Relaxed structures: amorphous Ca0.6Si0.4O1.02N0.25 on 4H-SiC

The learned potential PET-MAD made the insulator by melting and quenching. DFT then relaxed each cell, the stacks only partly.

A periodic stack with two interfaces, and hydrogen caps where the channel is cut (C120Ca29H24N14O58Si139), relaxed in r2SCAN:
384
Lattice="9.2284 5.328 0 -9.2284 5.328 0 0 0 46.9466" pbc="T T T"
Si -0.007 0.055 -0.002
Si -4.636 2.684 0.042
Si 1.506 2.651 0.047
Si 4.551 2.671 0.014
Si 0.022 5.331 0.021
Si -1.545 2.69 0.094
Si 6.168 5.374 0.095
C 1.526 9.753 0.523
C 1.55 4.434 0.633
C -1.532 4.472 0.617
C 4.623 4.452 0.626
C 7.707 4.467 0.648
C -6.185 7.078 0.625
C -3.103 7.117 0.56
C -0.045 7.128 0.582
C 3.073 7.073 0.621
C -3.09 1.809 0.657
C -0.017 1.783 0.706
C -4.625 4.446 0.688
Si -3.08 1.785 2.535
Si -4.616 4.444 2.526
Si -1.537 4.449 2.51
Si 1.542 4.437 2.514
Si 4.611 4.444 2.514
Si -6.157 7.093 2.512
Si -3.08 7.104 2.483
Si -0.014 7.11 2.498
Si 3.076 7.094 2.507
Si -1.53 9.77 2.527
Si 1.538 9.763 2.482
Si -0.002 1.775 2.551
C -1.538 0.888 3.142
C 1.538 0.888 3.142
C -6.152 3.552 3.142
C -3.076 3.552 3.142
C 0 3.552 3.142
C 3.076 3.552 3.142
C 6.152 3.552 3.142
C -4.614 6.216 3.142
C -1.538 6.216 3.142
C 1.538 6.216 3.142
C 4.614 6.216 3.142
C 0 8.88 3.142
Si -1.538 0.888 5.036
Si 1.538 0.888 5.036
Si -6.152 3.552 5.036
Si -3.076 3.552 5.036
Si 0 3.552 5.036
Si 3.076 3.552 5.036
Si 6.152 3.552 5.036
Si -4.614 6.216 5.036
Si -1.538 6.216 5.036
Si 1.538 6.216 5.036
Si 4.614 6.216 5.036
Si 0 8.88 5.036
C -3.076 1.776 5.666
C 0 1.776 5.666
C 3.076 1.776 5.666
C -7.69 4.44 5.666
C -4.614 4.44 5.666
C -1.538 4.44 5.666
C 1.538 4.44 5.666
C 4.614 4.44 5.666
C 7.69 4.44 5.666
C -3.076 7.104 5.666
C 0 7.104 5.666
C 3.076 7.104 5.666
Si -3.076 1.776 7.554
Si 0 1.776 7.554
Si 3.076 1.776 7.554
Si -7.69 4.44 7.554
Si -4.614 4.44 7.554
Si -1.538 4.44 7.554
Si 1.538 4.44 7.554
Si 4.614 4.44 7.554
Si 7.69 4.44 7.554
Si -3.076 7.104 7.554
Si 0 7.104 7.554
Si 3.076 7.104 7.554
C 0 0 8.178
C -4.614 2.664 8.178
C -1.538 2.664 8.178
C 1.538 2.664 8.178
C 4.614 2.664 8.178
C -6.152 5.328 8.178
C -3.076 5.328 8.178
C 0 5.328 8.178
C 3.076 5.328 8.178
C 6.152 5.328 8.178
C -1.538 7.992 8.178
C 1.538 7.992 8.178
Si 0 0 10.071
Si -4.614 2.664 10.071
Si -1.538 2.664 10.071
Si 1.538 2.664 10.071
Si 4.614 2.664 10.071
Si -6.152 5.328 10.071
Si -3.076 5.328 10.071
Si 0 5.328 10.071
Si 3.076 5.328 10.071
Si 6.152 5.328 10.071
Si -1.538 7.992 10.071
Si 1.538 7.992 10.071
C -3.076 1.776 10.702
C 0 1.776 10.702
C 3.076 1.776 10.702
C -7.69 4.44 10.702
C -4.614 4.44 10.702
C -1.538 4.44 10.702
C 1.538 4.44 10.702
C 4.614 4.44 10.702
C 7.69 4.44 10.702
C -3.076 7.104 10.702
C 0 7.104 10.702
C 3.076 7.104 10.702
H -3.076 1.776 11.772
H 0 1.776 11.772
H 3.076 1.776 11.772
H -7.69 4.44 11.772
H -4.614 4.44 11.772
H -1.538 4.44 11.772
H 1.538 4.44 11.772
H 4.614 4.44 11.772
H 7.69 4.44 11.772
H -3.076 7.104 11.772
H 0 7.104 11.772
H 3.076 7.104 11.772
H -3.076 1.776 15.632
H 0 1.776 15.632
H 3.076 1.776 15.632
H -7.69 4.44 15.632
H -4.614 4.44 15.632
H -1.538 4.44 15.632
H 1.538 4.44 15.632
H 4.614 4.44 15.632
H 7.69 4.44 15.632
H -3.076 7.104 15.632
H 0 7.104 15.632
H 3.076 7.104 15.632
C -3.076 1.776 16.702
C 0 1.776 16.702
C 3.076 1.776 16.702
C -7.69 4.44 16.702
C -4.614 4.44 16.702
C -1.538 4.44 16.702
C 1.538 4.44 16.702
C 4.614 4.44 16.702
C 7.69 4.44 16.702
C -3.076 7.104 16.702
C 0 7.104 16.702
C 3.076 7.104 16.702
Si 0 0 17.333
Si -4.614 2.664 17.333
Si -1.538 2.664 17.333
Si 1.538 2.664 17.333
Si 4.614 2.664 17.333
Si -6.152 5.328 17.333
Si -3.076 5.328 17.333
Si 0 5.328 17.333
Si 3.076 5.328 17.333
Si 6.152 5.328 17.333
Si -1.538 7.992 17.333
Si 1.538 7.992 17.333
C 0 0 19.227
C -4.614 2.664 19.227
C -1.538 2.664 19.227
C 1.538 2.664 19.227
C 4.614 2.664 19.227
C -6.152 5.328 19.227
C -3.076 5.328 19.227
C 0 5.328 19.227
C 3.076 5.328 19.227
C 6.152 5.328 19.227
C -1.538 7.992 19.227
C 1.538 7.992 19.227
Si -3.076 1.776 19.85
Si 0 1.776 19.85
Si 3.076 1.776 19.85
Si -7.69 4.44 19.85
Si -4.614 4.44 19.85
Si -1.538 4.44 19.85
Si 1.538 4.44 19.85
Si 4.614 4.44 19.85
Si 7.69 4.44 19.85
Si -3.076 7.104 19.85
Si 0 7.104 19.85
Si 3.076 7.104 19.85
C -3.076 1.776 21.738
C 0 1.776 21.738
C 3.076 1.776 21.738
C -7.69 4.44 21.738
C -4.614 4.44 21.738
C -1.538 4.44 21.738
C 1.538 4.44 21.738
C 4.614 4.44 21.738
C 7.69 4.44 21.738
C -3.076 7.104 21.738
C 0 7.104 21.738
C 3.076 7.104 21.738
Si -1.538 0.888 22.369
Si 1.538 0.888 22.369
Si -6.152 3.552 22.369
Si -3.076 3.552 22.369
Si 0 3.552 22.369
Si 3.076 3.552 22.369
Si 6.152 3.552 22.369
Si -4.614 6.216 22.369
Si -1.538 6.216 22.369
Si 1.538 6.216 22.369
Si 4.614 6.216 22.369
Si 0 8.88 22.369
C -1.538 0.888 24.262
C 1.538 0.888 24.262
C -6.152 3.552 24.262
C -3.076 3.552 24.262
C 0 3.552 24.262
C 3.076 3.552 24.262
C 6.152 3.552 24.262
C -4.614 6.216 24.262
C -1.538 6.216 24.262
C 1.538 6.216 24.262
C 4.614 6.216 24.262
C 0 8.88 24.262
Si 0.01 1.763 24.892
Si -7.686 4.445 24.923
Si -4.622 4.447 24.904
Si -1.537 4.436 24.855
Si 1.547 4.449 24.909
Si 4.606 4.442 24.902
Si -6.152 7.1 24.882
Si -3.084 7.099 24.886
Si 0.013 7.098 24.898
Si 3.078 7.099 24.881
Si 6.151 7.093 24.869
Si -1.53 9.767 24.867
C -1.533 4.416 26.717
C -6.145 7.107 26.734
C 3.095 7.099 26.737
C -1.515 9.751 26.719
C 0.028 1.748 26.794
C -7.675 4.445 26.827
C 4.61 4.444 26.802
C -4.614 4.454 26.808
C 1.56 4.462 26.826
C -3.079 7.085 26.799
C 0.032 7.079 26.835
C 6.161 7.069 26.759
Si -1.524 2.617 27.275
Si -4.598 2.665 27.334
Si 6.176 5.278 27.345
Si -1.527 7.978 27.305
Si 1.562 2.673 27.36
Si 4.595 2.668 27.383
Si -3.064 5.299 27.374
Si -0.007 5.279 27.39
Si 1.602 8.005 27.402
Si -6.156 5.37 27.538
Si 3.108 5.373 27.545
Si 0.007 10.622 27.508
O -1.557 2.709 28.937
O 1.711 2.725 29.002
O 4.416 2.673 29.028
O 6.333 5.071 28.994
O -2.819 5.157 29.036
O 4.567 7.951 28.96
O -1.55 8.073 28.957
O -0.248 5.052 29.07
O 1.869 8.008 29.053
N -6.212 5.627 29.217
N -0.192 10.492 29.211
N 3.171 5.62 29.265
Si -1.609 4.192 29.59
Si -1.545 9.601 29.63
Si 3.052 1.914 29.675
Si 3.257 7.269 29.707
Ca 1.626 9.685 30.746
Ca -1.364 6.692 30.827
Ca 1.636 4.633 30.867
Ca 4.992 4.846 30.89
Ca -1.048 1.492 31.021
O 2.93 2.449 31.165
O -1.602 4.019 31.157
O 3.409 7.773 31.216
O -1.853 9.335 31.168
O 0.633 6.378 31.736
O 6.207 6.548 31.918
O 0.531 0.609 32.352
Ca -3.817 3.206 32.405
O 3.407 4.911 32.541
O -2.31 6.79 32.753
O 1.558 8.998 32.955
Ca 2.656 1.69 33.201
Ca 2.6 7.005 33.287
Ca -0.261 7.472 33.428
O 5.07 3.111 33.641
Ca 6.699 5.12 33.633
O -4.651 5.808 33.619
Si 0.694 10.2 33.654
Si -3.479 6.892 33.832
Si 3.866 4.278 33.981
O 4.392 8.046 34.486
N -0.639 9.607 34.486
O 2.628 3.462 34.624
O -7.631 5.777 34.69
N 4.568 5.36 35.024
O -2.446 1.642 35.149
O 0.973 6.704 35.154
O -2.694 6.725 35.301
Si 5.17 6.903 35.418
Ca -5.713 4.925 35.567
Ca 0.98 4.516 35.757
Ca -0.306 0.991 35.916
Ca -0.719 7.948 36.178
O -0.212 3.029 36.755
Si -3.311 6.774 36.948
Ca 4.189 3.684 36.974
N -4.952 6.669 36.984
Ca 2.505 7.194 37.032
O 4.926 7.235 37.009
Ca -2.318 3.353 37.275
O -2.742 8.301 37.333
N -6.624 4.06 37.41
O 2.305 4.946 37.464
O -2.471 5.651 37.811
O 0.18 0.148 37.976
O 0.179 8.234 38.154
Si 1.2 9.519 38.225
Ca 0.373 2.359 38.821
Ca -1.625 9.541 38.832
Ca -5.333 5.325 38.912
O -1.899 2.208 39.127
Si 2.563 5.028 39.089
O 4.07 4.36 39.237
Ca 5.104 6.724 39.319
O 2.769 6.601 39.495
O 1.352 4.258 39.814
O 1.61 9.664 39.883
Ca -2.083 6.283 40.155
O -4.405 3.335 40.508
O 1.501 1.509 40.812
O 8.56 5.424 40.895
N -2.094 8.429 40.868
Si -8.261 5.349 41.018
N -4.378 6.095 40.95
Ca 4.711 3.165 41.138
O 6.065 5.631 41.238
Ca -1.949 2.223 41.327
Ca 2.722 7.949 41.397
Si -3.978 4.574 41.563
Si 7.26 4.576 41.562
O -2.275 4.47 41.729
Ca 1.214 3.897 41.979
O -7.787 4.593 42.369
Ca -6.125 6.225 42.832
N 3.04 3.185 42.878
N 1.192 6.339 42.913
N -4.785 4.149 42.999
O -0.275 2.377 43.169
O 7.72 4.631 43.191
O 5.328 4.066 43.584
Ca 0.266 8.505 43.599
Ca -1.494 4.64 43.863
Si 3.762 3.829 44.184
Si 6.688 4.269 44.391
Si 1.603 6.072 44.486
Si -4.589 4.301 44.629
Si -0.074 1.908 44.681
N 2.993 5.182 45.117
N -3.221 5.134 45.21
O -1.732 8.371 45.222
O -0.039 0.332 45.27
O -5.956 5.15 45.266
O 0.214 5.386 45.311
O 1.557 7.615 45.301
O 1.291 2.533 45.357
O -1.365 2.662 45.397
O -4.683 2.812 45.371
O 4.282 2.773 45.371
O 6.34 5.448 45.422
Si -6.124 5.303 46.909
Si -3.108 5.31 46.873
Si 3.092 5.295 46.877
Si 1.544 7.935 46.933
Si -1.6 8.056 46.912

A periodic stack with two interfaces, and hydrogen caps where the channel is cut (C120Ca29H24N14O58Si139), relaxed in r2SCAN:
384
Lattice="9.2284 5.328 0 -9.2284 5.328 0 0 0 47.6914" pbc="T T T"
Si 3.024 5.356 -0.004
Si 4.616 2.665 0.128
Si -1.55 8.014 0.139
Si 1.536 8.005 0.143
C -4.609 4.428 0.543
C 0.006 1.78 0.584
C -1.547 4.439 0.583
C 1.523 4.436 0.61
C -7.684 4.457 0.617
C 4.57 4.463 0.626
C -6.148 7.082 0.606
C 6.161 7.097 0.592
C 7.687 4.465 0.658
C -3.079 7.095 0.683
C -0.013 7.114 0.676
C 3.075 7.102 0.663
Si -3.07 1.774 2.493
Si -0.001 1.778 2.487
Si -7.687 4.448 2.514
Si -4.612 4.437 2.474
Si -1.54 4.437 2.49
Si 1.536 4.436 2.505
Si 4.602 4.451 2.521
Si 7.691 4.452 2.526
Si -6.154 7.094 2.51
Si -3.077 7.094 2.545
Si -0.005 7.102 2.547
Si 3.082 7.1 2.534
C -1.538 0.888 3.142
C 1.538 0.888 3.142
C -6.152 3.552 3.142
C -3.076 3.552 3.142
C 0 3.552 3.142
C 3.076 3.552 3.142
C 6.152 3.552 3.142
C -4.614 6.216 3.142
C -1.538 6.216 3.142
C 1.538 6.216 3.142
C 4.614 6.216 3.142
C 0 8.88 3.142
Si -1.538 0.888 5.036
Si 1.538 0.888 5.036
Si -6.152 3.552 5.036
Si -3.076 3.552 5.036
Si 0 3.552 5.036
Si 3.076 3.552 5.036
Si 6.152 3.552 5.036
Si -4.614 6.216 5.036
Si -1.538 6.216 5.036
Si 1.538 6.216 5.036
Si 4.614 6.216 5.036
Si 0 8.88 5.036
C -3.076 1.776 5.666
C 0 1.776 5.666
C 3.076 1.776 5.666
C -7.69 4.44 5.666
C -4.614 4.44 5.666
C -1.538 4.44 5.666
C 1.538 4.44 5.666
C 4.614 4.44 5.666
C 7.69 4.44 5.666
C -3.076 7.104 5.666
C 0 7.104 5.666
C 3.076 7.104 5.666
Si -3.076 1.776 7.554
Si 0 1.776 7.554
Si 3.076 1.776 7.554
Si -7.69 4.44 7.554
Si -4.614 4.44 7.554
Si -1.538 4.44 7.554
Si 1.538 4.44 7.554
Si 4.614 4.44 7.554
Si 7.69 4.44 7.554
Si -3.076 7.104 7.554
Si 0 7.104 7.554
Si 3.076 7.104 7.554
C 0 0 8.178
C -4.614 2.664 8.178
C -1.538 2.664 8.178
C 1.538 2.664 8.178
C 4.614 2.664 8.178
C -6.152 5.328 8.178
C -3.076 5.328 8.178
C 0 5.328 8.178
C 3.076 5.328 8.178
C 6.152 5.328 8.178
C -1.538 7.992 8.178
C 1.538 7.992 8.178
Si 0 0 10.071
Si -4.614 2.664 10.071
Si -1.538 2.664 10.071
Si 1.538 2.664 10.071
Si 4.614 2.664 10.071
Si -6.152 5.328 10.071
Si -3.076 5.328 10.071
Si 0 5.328 10.071
Si 3.076 5.328 10.071
Si 6.152 5.328 10.071
Si -1.538 7.992 10.071
Si 1.538 7.992 10.071
C -3.076 1.776 10.702
C 0 1.776 10.702
C 3.076 1.776 10.702
C -7.69 4.44 10.702
C -4.614 4.44 10.702
C -1.538 4.44 10.702
C 1.538 4.44 10.702
C 4.614 4.44 10.702
C 7.69 4.44 10.702
C -3.076 7.104 10.702
C 0 7.104 10.702
C 3.076 7.104 10.702
H -3.076 1.776 11.772
H 0 1.776 11.772
H 3.076 1.776 11.772
H -7.69 4.44 11.772
H -4.614 4.44 11.772
H -1.538 4.44 11.772
H 1.538 4.44 11.772
H 4.614 4.44 11.772
H 7.69 4.44 11.772
H -3.076 7.104 11.772
H 0 7.104 11.772
H 3.076 7.104 11.772
H -3.076 1.776 15.632
H 0 1.776 15.632
H 3.076 1.776 15.632
H -7.69 4.44 15.632
H -4.614 4.44 15.632
H -1.538 4.44 15.632
H 1.538 4.44 15.632
H 4.614 4.44 15.632
H 7.69 4.44 15.632
H -3.076 7.104 15.632
H 0 7.104 15.632
H 3.076 7.104 15.632
C -3.076 1.776 16.702
C 0 1.776 16.702
C 3.076 1.776 16.702
C -7.69 4.44 16.702
C -4.614 4.44 16.702
C -1.538 4.44 16.702
C 1.538 4.44 16.702
C 4.614 4.44 16.702
C 7.69 4.44 16.702
C -3.076 7.104 16.702
C 0 7.104 16.702
C 3.076 7.104 16.702
Si 0 0 17.333
Si -4.614 2.664 17.333
Si -1.538 2.664 17.333
Si 1.538 2.664 17.333
Si 4.614 2.664 17.333
Si -6.152 5.328 17.333
Si -3.076 5.328 17.333
Si 0 5.328 17.333
Si 3.076 5.328 17.333
Si 6.152 5.328 17.333
Si -1.538 7.992 17.333
Si 1.538 7.992 17.333
C 0 0 19.227
C -4.614 2.664 19.227
C -1.538 2.664 19.227
C 1.538 2.664 19.227
C 4.614 2.664 19.227
C -6.152 5.328 19.227
C -3.076 5.328 19.227
C 0 5.328 19.227
C 3.076 5.328 19.227
C 6.152 5.328 19.227
C -1.538 7.992 19.227
C 1.538 7.992 19.227
Si -3.076 1.776 19.85
Si 0 1.776 19.85
Si 3.076 1.776 19.85
Si -7.69 4.44 19.85
Si -4.614 4.44 19.85
Si -1.538 4.44 19.85
Si 1.538 4.44 19.85
Si 4.614 4.44 19.85
Si 7.69 4.44 19.85
Si -3.076 7.104 19.85
Si 0 7.104 19.85
Si 3.076 7.104 19.85
C -3.076 1.776 21.738
C 0 1.776 21.738
C 3.076 1.776 21.738
C -7.69 4.44 21.738
C -4.614 4.44 21.738
C -1.538 4.44 21.738
C 1.538 4.44 21.738
C 4.614 4.44 21.738
C 7.69 4.44 21.738
C -3.076 7.104 21.738
C 0 7.104 21.738
C 3.076 7.104 21.738
Si -1.538 0.888 22.369
Si 1.538 0.888 22.369
Si -6.152 3.552 22.369
Si -3.076 3.552 22.369
Si 0 3.552 22.369
Si 3.076 3.552 22.369
Si 6.152 3.552 22.369
Si -4.614 6.216 22.369
Si -1.538 6.216 22.369
Si 1.538 6.216 22.369
Si 4.614 6.216 22.369
Si 0 8.88 22.369
C -1.538 0.888 24.262
C 1.538 0.888 24.262
C -6.152 3.552 24.262
C -3.076 3.552 24.262
C 0 3.552 24.262
C 3.076 3.552 24.262
C 6.152 3.552 24.262
C -4.614 6.216 24.262
C -1.538 6.216 24.262
C 1.538 6.216 24.262
C 4.614 6.216 24.262
C 0 8.88 24.262
Si -6.122 7.118 24.779
Si -3.072 1.782 24.908
Si 0.003 1.764 24.884
Si -1.534 4.439 24.898
Si 1.541 4.413 24.907
Si 4.612 4.436 24.932
Si 7.672 4.446 24.935
Si -4.636 4.459 24.903
Si -3.069 7.109 24.891
Si -0.007 7.096 24.901
Si 3.079 7.097 24.883
Si 1.531 9.759 24.897
C -6.003 7.162 26.55
C 0.026 1.716 26.756
C -3.076 1.833 26.826
C 1.546 4.342 26.817
C -1.544 4.418 26.8
C -4.683 4.504 26.849
C -3.035 7.107 26.755
C 0.002 7.071 26.775
C 3.087 7.088 26.773
C 1.509 9.735 26.801
C 4.598 4.453 26.903
C 7.624 4.464 26.857
Si 1.684 2.412 27.298
Si -3.08 5.341 27.332
Si -6.316 5.541 27.34
Si 1.53 7.945 27.346
Si -1.451 2.646 27.427
Si -4.65 2.723 27.385
Si 3.018 5.311 27.42
Si 0.007 5.259 27.462
Si 6.082 5.422 27.502
Si -4.554 7.959 27.478
Si -1.512 7.994 27.491
Si -0.03 10.614 27.484
N -7.04 6.51 28.69
O -1.209 2.599 29.038
O -3.094 5.468 29.016
O 1.516 7.692 29.002
O -4.725 2.851 29.057
O 2.785 5.428 29.099
O -0.15 10.465 29.086
N 0.133 5.173 29.166
O 5.777 5.813 29.218
N -4.424 7.79 29.207
N -1.546 7.892 29.199
Si -2.935 7.095 29.61
Si 1.359 6.162 29.72
Ca 0.996 2.581 30.056
Si 5.141 7.159 30.171
Ca -5.579 5.302 30.279
Ca -1.668 4.345 30.417
Ca 7.705 6.09 30.51
Ca 0.331 8.876 30.593
Ca 4.199 4.264 30.651
O -2.957 2.606 31.011
O -2.761 6.508 31.215
O 4.12 6.478 31.18
O 1.098 6.622 31.265
O 2.237 3.755 31.539
O 0.237 1.328 31.667
O -6.903 4.081 31.677
O -5.206 6.446 32.271
O 5.576 3.324 32.416
Si -3.723 6.976 32.498
Ca 2.736 7.436 32.56
O -0.136 4.278 32.68
O 6.83 5.698 32.684
Si 1.461 3.928 32.918
Ca -7.379 5.87 32.925
Ca -0.65 6.453 32.946
O -1 8.732 32.887
Si 6.812 4.189 33.183
Ca -0.938 2.101 33.356
O -2.914 6.491 33.799
O 1.46 2.607 33.867
O 2.341 4.983 33.903
O 1.095 7.085 34.506
O 0.385 0.346 34.824
O 6.493 4.141 34.787
Ca -0.19 8.824 35.127
Si 2.022 5.957 35.237
O -1.364 2.16 35.722
O 3.438 6.595 35.744
Ca 2.212 2.935 35.817
Ca -3.249 7.525 35.763
Ca 5.843 6.086 35.866
Si -0.338 0.975 36.118
O 1.375 4.951 36.383
O -1.208 7.304 36.515
O 8.031 5.194 36.925
O 0.869 1.436 37.241
O 3.971 2.832 37.319
O -3.779 5.975 37.406
O 1.537 9.349 37.362
Ca -1.653 5.538 37.689
Ca 3.457 7.778 37.828
O 5.385 6.502 38.039
Ca -0.539 8.623 38.107
Si -7.701 5.419 38.218
Si -4.916 6.788 38.212
Ca 1.26 4.069 38.638
N -6.219 5.921 38.749
O 6.599 3.979 38.889
Ca 4.418 4.605 38.92
Ca 7.364 6.096 38.917
O 2.578 5.973 38.963
O -8.822 5.182 39.427
O -0.641 4.601 39.608
N -1.453 7.073 39.729
O -4.231 7.408 39.664
Si -2.737 8.093 39.968
O 2.287 3.255 40.354
Si 2.571 6.484 40.518
Si -0.645 5.901 40.598
N 3.127 8.061 40.649
Ca -6.067 6.509 41.014
N 0.942 6.468 41.044
Ca 0.724 9.086 41.297
O 3.381 5.325 41.417
O -2.774 8.871 41.362
Si 2.572 3.869 41.852
Si -5.717 3.424 42.117
O -0.98 5.709 42.272
O 3.468 2.751 42.582
N -6.579 4.751 42.611
Si 0.74 5.813 42.648
Si 6.853 4.097 42.851
N 1.273 4.243 42.855
O -0.708 9.552 42.992
O -4.617 2.811 43.083
O 6.304 5.605 43.053
N 1.208 6.905 43.837
N -3.04 8.319 43.936
Ca 4.496 6.173 44.345
Ca -1.609 6.531 44.543
Ca 1.223 9.433 44.565
Ca 3.322 1.958 44.668
Ca 7.706 6.119 44.749
Ca 0.176 3.566 44.825
Ca -4.49 4.225 44.875
Si 1.402 6.395 45.443
Si -3.103 8.825 45.507
O -6.171 5.3 45.939
O -1.496 2.65 45.971
O 1.69 2.651 46.02
N 6.06 5.115 45.959
O -3.017 5.434 45.975
N 0.065 5.523 45.968
O 2.793 5.571 45.972
O 4.581 7.787 46.029
O 0.028 10.592 46.028
O 1.53 7.881 46.177
O -4.442 8.052 46.16
O -1.739 8.085 46.179
Si -1.538 2.663 47.615
Si -6.153 5.313 47.601
Si -3.061 5.346 47.618
Si 4.614 7.945 47.648
Si 1.559 2.653 47.654
Si -0.021 5.344 47.683
Si 6.132 5.321 47.669
Si 0.001 10.654 47.656
